Relaxed structures from a DFT study of the etch step (*Si)3SiH + HF(g) + HF(g) → (*Si)3SiF + HF(g) + H2(g) (HF replacing H, with a second HF as the proton's relay) on Si(111), with one H on each top Si atom

They can include metastable forms and reference structures, such as a clean host or a free molecule. Learned potentials proposed many of the starting structures, and made any amorphous part.

A slab (F2H20Si54), relaxed in r2SCAN+rVV10 with the first 27 atoms held:
76
Lattice="11.531 0 0 -5.7655 9.9861 0 0 0 25" pbc="T T F"
H 1.922 1.11 6
H 5.765 1.11 6
H 9.609 1.11 6
H 0 4.438 6
H 3.844 4.438 6
H 7.687 4.438 6
H -1.922 7.767 6
H 1.922 7.767 6
H 5.766 7.767 6
Si 1.922 1.11 7.496
Si 5.765 1.11 7.496
Si 9.609 1.11 7.496
Si 0 4.438 7.496
Si 3.844 4.438 7.496
Si 7.687 4.438 7.496
Si -1.922 7.767 7.496
Si 1.922 7.767 7.496
Si 5.766 7.767 7.496
Si 0 0 8.28
Si 3.844 0 8.28
Si 7.687 0 8.28
Si -1.922 3.329 8.28
Si 1.922 3.329 8.28
Si 5.766 3.329 8.28
Si -3.844 6.657 8.28
Si 0 6.657 8.28
Si 3.844 6.657 8.28
Si -1.923 3.331 10.63
Si 1.922 3.33 10.63
Si 5.767 3.327 10.629
Si -3.84 6.656 10.63
Si -0.002 6.658 10.634
Si 3.842 6.656 10.63
Si -5.763 9.984 10.621
Si -1.919 9.983 10.63
Si 1.919 9.985 10.63
Si 0 2.215 11.403
Si 3.845 2.217 11.413
Si 7.689 2.218 11.416
Si -1.92 5.547 11.432
Si 1.92 5.548 11.423
Si 5.767 5.547 11.413
Si -3.844 8.876 11.41
Si 0.001 8.874 11.431
Si 3.847 8.878 11.403
Si 0 2.213 13.746
Si 3.848 8.878 13.746
Si 3.844 2.203 13.765
Si 7.689 2.217 13.767
Si -1.92 5.552 13.789
Si 1.906 5.556 13.781
Si 5.779 5.555 13.765
Si -3.838 8.872 13.757
Si -0.003 8.872 13.789
Si 1.915 1.104 14.523
Si 5.771 1.109 14.538
Si 9.614 1.106 14.52
Si -0.006 4.417 14.536
Si 3.846 4.436 14.482
Si 7.69 4.432 14.538
Si 1.937 7.781 14.536
Si 5.766 7.775 14.523
Si -1.929 7.77 14.556
H 1.912 1.11 16.018
H 5.766 1.123 16.033
H 9.623 1.101 16.015
H 0.001 4.341 16.024
H 3.883 4.414 15.996
H 7.675 4.43 16.032
H -1.982 7.801 16.043
H 2.006 7.813 16.024
H 5.759 7.774 16.018
H 2.791 5.047 16.954
F -0.002 6.656 17.221
H 0.794 6.199 17.402
F 2.257 5.356 17.663

A slab (F2H20Si54), relaxed in r2SCAN+rVV10 with the first 27 atoms held:
76
Lattice="11.531 0 0 -5.7655 9.9861 0 0 0 25" pbc="T T F"
H 1.922 1.11 6
H 5.765 1.11 6
H 9.609 1.11 6
H 0 4.438 6
H 3.844 4.438 6
H 7.687 4.438 6
H -1.922 7.767 6
H 1.922 7.767 6
H 5.766 7.767 6
Si 1.922 1.11 7.496
Si 5.765 1.11 7.496
Si 9.609 1.11 7.496
Si 0 4.438 7.496
Si 3.844 4.438 7.496
Si 7.687 4.438 7.496
Si -1.922 7.767 7.496
Si 1.922 7.767 7.496
Si 5.766 7.767 7.496
Si 0 0 8.28
Si 3.844 0 8.28
Si 7.687 0 8.28
Si -1.922 3.329 8.28
Si 1.922 3.329 8.28
Si 5.766 3.329 8.28
Si -3.844 6.657 8.28
Si 0 6.657 8.28
Si 3.844 6.657 8.28
Si 0 0.003 10.629
Si 3.843 0 10.628
Si 7.687 0.002 10.63
Si -1.919 3.329 10.63
Si 1.92 3.328 10.632
Si 5.767 3.328 10.629
Si -3.841 6.66 10.625
Si 0 6.659 10.63
Si 3.843 6.661 10.63
Si 0.001 2.221 11.426
Si 3.843 2.219 11.416
Si 7.69 2.22 11.418
Si -1.921 5.548 11.413
Si 1.924 5.548 11.421
Si 5.768 5.549 11.405
Si -3.845 8.877 11.415
Si 0.001 8.878 11.417
Si 3.845 8.88 11.417
Si 0.004 2.22 13.782
Si 3.84 2.203 13.771
Si 7.691 2.22 13.768
Si -1.921 5.552 13.762
Si 1.91 5.557 13.777
Si 5.781 5.56 13.754
Si -3.842 8.88 13.764
Si -0.001 8.879 13.769
Si 3.844 8.882 13.769
Si 1.92 1.103 14.55
Si 5.771 1.111 14.535
Si 9.612 1.112 14.54
Si -0.009 4.439 14.541
Si 3.854 4.439 14.475
Si 7.692 4.44 14.529
Si -1.923 7.769 14.531
Si 1.923 7.778 14.537
Si 5.767 7.773 14.529
H 1.937 1.076 16.039
H 5.77 1.109 16.03
H 9.607 1.108 16.034
H 3.927 4.423 15.987
H 7.682 4.447 16.025
H -0.037 4.464 16.032
H -1.922 7.768 16.026
H 1.925 7.779 16.032
H 5.767 7.76 16.025
H 2.929 5.118 16.93
F 2.312 5.34 17.606
F 1.336 2.92 17.745
H 1.586 3.816 17.838

A slab (F2H20Si54), relaxed in r2SCAN+rVV10 with the first 27 atoms held:
76
Lattice="11.531 0 0 -5.7655 9.9861 0 0 0 25" pbc="T T F"
H 1.922 1.11 6
H 5.765 1.11 6
H 9.609 1.11 6
H 0 4.438 6
H 3.844 4.438 6
H 7.687 4.438 6
H -1.922 7.767 6
H 1.922 7.767 6
H 5.766 7.767 6
Si 1.922 1.11 7.496
Si 5.765 1.11 7.496
Si 9.609 1.11 7.496
Si 0 4.438 7.496
Si 3.844 4.438 7.496
Si 7.687 4.438 7.496
Si -1.922 7.767 7.496
Si 1.922 7.767 7.496
Si 5.766 7.767 7.496
Si 0 0 8.28
Si 3.844 0 8.28
Si 7.687 0 8.28
Si -1.922 3.329 8.28
Si 1.922 3.329 8.28
Si 5.766 3.329 8.28
Si -3.844 6.657 8.28
Si 0 6.657 8.28
Si 3.844 6.657 8.28
Si -1.921 3.329 10.621
Si 1.924 3.326 10.63
Si 5.765 3.326 10.63
Si -3.842 6.659 10.629
Si -0.001 6.66 10.629
Si 3.844 6.657 10.629
Si -5.763 9.982 10.629
Si -1.921 9.981 10.634
Si 1.92 9.982 10.629
Si -0.002 2.217 11.402
Si 3.845 2.214 11.424
Si 7.692 2.217 11.402
Si -1.92 5.545 11.409
Si 1.922 5.546 11.412
Si 5.768 5.546 11.411
Si -3.842 8.875 11.43
Si 0 8.875 11.431
Si 3.845 8.875 11.416
Si -0.003 2.217 13.744
Si 7.694 2.217 13.746
Si 3.845 2.197 13.782
Si -1.921 5.55 13.755
Si 1.909 5.551 13.764
Si 5.781 5.551 13.762
Si -3.838 8.87 13.787
Si -0.004 8.872 13.789
Si 3.844 8.873 13.766
Si 1.902 1.108 14.533
Si 5.789 1.11 14.536
Si 9.612 1.109 14.519
Si -0.007 4.429 14.521
Si 3.846 4.437 14.482
Si 7.697 4.43 14.52
Si 1.925 7.766 14.537
Si 5.763 7.765 14.536
Si -1.921 7.753 14.553
H 1.835 1.147 16.022
H 9.614 1.119 16.014
H 5.851 1.153 16.024
H -0.003 4.423 16.016
H 7.693 4.426 16.015
H 3.853 4.481 15.995
H -1.921 7.69 16.04
H 1.936 7.755 16.031
H 5.754 7.753 16.03
H 3.781 3.199 16.942
F -1.906 9.968 17.21
H 3.799 0.897 17.391
F 3.718 2.585 17.65

A slab (F2H20Si54), relaxed in r2SCAN+rVV10 with the first 27 atoms held:
76
Lattice="11.531 0 0 -5.7655 9.9861 0 0 0 25" pbc="T T F"
H 1.922 1.11 6
H 5.765 1.11 6
H 9.609 1.11 6
H 0 4.438 6
H 3.844 4.438 6
H 7.687 4.438 6
H -1.922 7.767 6
H 1.922 7.767 6
H 5.766 7.767 6
Si 1.922 1.11 7.496
Si 5.765 1.11 7.496
Si 9.609 1.11 7.496
Si 0 4.438 7.496
Si 3.844 4.438 7.496
Si 7.687 4.438 7.496
Si -1.922 7.767 7.496
Si 1.922 7.767 7.496
Si 5.766 7.767 7.496
Si 0 0 8.28
Si 3.844 0 8.28
Si 7.687 0 8.28
Si -1.922 3.329 8.28
Si 1.922 3.329 8.28
Si 5.766 3.329 8.28
Si -3.844 6.657 8.28
Si 0 6.657 8.28
Si 3.844 6.657 8.28
Si 3.844 0 10.627
Si -1.921 3.328 10.629
Si 1.921 3.327 10.627
Si 5.767 3.327 10.627
Si -3.842 6.658 10.628
Si -0.002 6.659 10.628
Si 3.844 6.663 10.632
Si 1.926 9.984 10.632
Si 5.761 9.984 10.632
Si 0 2.218 11.415
Si 3.845 2.219 11.412
Si 7.689 2.218 11.415
Si -1.921 5.547 11.417
Si 1.922 5.547 11.406
Si 5.766 5.547 11.407
Si -3.843 8.878 11.413
Si 0.001 8.878 11.413
Si 3.845 8.877 11.445
Si -0.004 2.216 13.764
Si 3.845 2.202 13.764
Si 7.694 2.216 13.764
Si -1.921 5.549 13.769
Si 1.908 5.554 13.755
Si 5.781 5.554 13.756
Si -3.839 8.877 13.761
Si -0.002 8.877 13.762
Si 3.845 8.879 13.811
Si 1.917 1.108 14.531
Si 5.774 1.108 14.532
Si 0 4.433 14.528
Si 3.845 4.439 14.472
Si 7.691 4.433 14.528
Si -1.92 7.768 14.53
Si 1.91 7.764 14.537
Si 5.781 7.764 14.537
Si 9.611 1.119 14.554
H 1.923 1.109 16.026
H 5.768 1.11 16.026
H 9.612 1.172 16.043
H 0.009 4.438 16.023
H 3.842 4.404 15.987
H 7.682 4.437 16.023
H 1.854 7.724 16.028
H 5.839 7.727 16.027
H -1.92 7.771 16.025
H 3.849 5.634 16.967
F 3.843 8.885 17.387
H 3.849 7.959 17.51
F 3.858 6.254 17.674
